Relaxed structures: Ag2CdSiSe4

In Ag2CdSiSe4, one Ag atom in 8 was replaced by Mg, Pt or Hg. All runs used one cell of 32 atoms, in which the atoms and the lattice relaxed.

Mg substituting for Ag in Ag2CdSiSe4 (I-42m), 1 in 8, relaxed in r2SCAN (VASP):
{"group": "I-4", "cell": {"a": 8.379, "c": 23.632}, "sites": [["Ag", "2a", 0, 0, 0], ["Ag", "2b", 0, 0, 0.5], ["Ag", "2c", 0, 0.5, 0.25], ["Ag", "4e", 0, 0, 0.2494], ["Ag", "4f", 0, 0.5, 0.0033], ["Cd", "8g", 0.2434, 0.7489, 0.3758], ["Mg", "2d", 0, 0.5, 0.75], ["Se", "8g", 0.0259, 0.2547, 0.8159], ["Se", "8g", 0.0271, 0.7474, 0.5665], ["Se", "8g", 0.0312, 0.2491, 0.3163], ["Se", "8g", 0.0325, 0.754, 0.0687], ["Si", "8g", 0.2448, 0.751, 0.6252]]}

Mg substituting for Ag in Ag2CdSiSe4 (I-42m), 1 in 8, relaxed in PBEsol (VASP):
{"group": "I-4", "cell": {"a": 8.327, "c": 23.325}, "sites": [["Ag", "2a", 0, 0, 0], ["Ag", "2b", 0, 0, 0.5], ["Ag", "2c", 0, 0.5, 0.25], ["Ag", "4e", 0, 0, 0.2503], ["Ag", "4f", 0, 0.5, 0.0026], ["Cd", "8g", 0.2436, 0.7496, 0.376], ["Mg", "2d", 0, 0.5, 0.75], ["Se", "8g", 0.0241, 0.251, 0.8158], ["Se", "8g", 0.0257, 0.748, 0.5651], ["Se", "8g", 0.0288, 0.25, 0.3154], ["Se", "8g", 0.0294, 0.753, 0.0669], ["Si", "8g", 0.2461, 0.7516, 0.6247]]}

Pt substituting for Ag in Ag2CdSiSe4 (I-42m), 1 in 8, spin-polarized, relaxed in r2SCAN (VASP):
{"group": "I-4", "cell": {"a": 8.244, "c": 23.956}, "sites": [["Ag", "2a", 0, 0, 0], ["Ag", "2b", 0, 0, 0.5], ["Ag", "2c", 0, 0.5, 0.25], ["Ag", "4e", 0, 0, 0.2451], ["Ag", "4f", 0, 0.5, 0.0023], ["Cd", "8g", 0.2478, 0.7511, 0.3735], ["Pt", "2d", 0, 0.5, 0.75], ["Se", "8g", 0.0256, 0.2629, 0.8139], ["Se", "8g", 0.0273, 0.7481, 0.5672], ["Se", "8g", 0.0296, 0.7528, 0.0692], ["Se", "8g", 0.0314, 0.2463, 0.316], ["Si", "8g", 0.2463, 0.7479, 0.626]]}

Pt substituting for Ag in Ag2CdSiSe4 (I-42m), 1 in 8, spin-polarized, relaxed in PBEsol (VASP):
{"group": "I-4", "cell": {"a": 8.206, "c": 23.591}, "sites": [["Ag", "2a", 0, 0, 0], ["Ag", "2b", 0, 0, 0.5], ["Ag", "2c", 0, 0.5, 0.25], ["Ag", "4e", 0, 0, 0.2459], ["Ag", "4f", 0, 0.5, 0.0016], ["Cd", "8g", 0.247, 0.7503, 0.3739], ["Pt", "2d", 0, 0.5, 0.75], ["Se", "8g", 0.0228, 0.2616, 0.813], ["Se", "8g", 0.0252, 0.7485, 0.566], ["Se", "8g", 0.0276, 0.7519, 0.0674], ["Se", "8g", 0.03, 0.247, 0.3149], ["Si", "8g", 0.2469, 0.7476, 0.6257]]}

Hg substituting for Ag in Ag2CdSiSe4 (I-42m), 1 in 8, relaxed in r2SCAN (VASP):
{"group": "I-4", "cell": {"a": 8.296, "c": 24.34}, "sites": [["Ag", "2a", 0, 0, 0], ["Ag", "2b", 0, 0, 0.5], ["Ag", "2c", 0, 0.5, 0.25], ["Ag", "4e", 0, 0, 0.2518], ["Ag", "4f", 0, 0.5, 0.5026], ["Cd", "8g", 0.2448, 0.749, 0.3764], ["Hg", "2d", 0, 0.5, 0.75], ["Se", "8g", 0.0275, 0.7467, 0.0654], ["Se", "8g", 0.0279, 0.2403, 0.8205], ["Se", "8g", 0.0302, 0.752, 0.5678], ["Se", "8g", 0.0308, 0.2517, 0.3178], ["Si", "8g", 0.2462, 0.7474, 0.1232]]}

Hg substituting for Ag in Ag2CdSiSe4 (I-42m), 1 in 8, relaxed in PBEsol (VASP):
{"group": "I-4", "cell": {"a": 8.313, "c": 23.557}, "sites": [["Ag", "2a", 0, 0, 0], ["Ag", "2b", 0, 0, 0.5], ["Ag", "2c", 0, 0.5, 0.25], ["Ag", "4e", 0, 0, 0.2516], ["Ag", "4f", 0, 0.5, 0.5003], ["Cd", "8g", 0.2429, 0.7492, 0.3766], ["Hg", "2d", 0, 0.5, 0.75], ["Se", "8g", 0.0243, 0.2425, 0.8183], ["Se", "8g", 0.027, 0.7501, 0.5658], ["Se", "8g", 0.0275, 0.7497, 0.0651], ["Se", "8g", 0.0291, 0.251, 0.3159], ["Si", "8g", 0.2474, 0.2502, 0.3762]]}
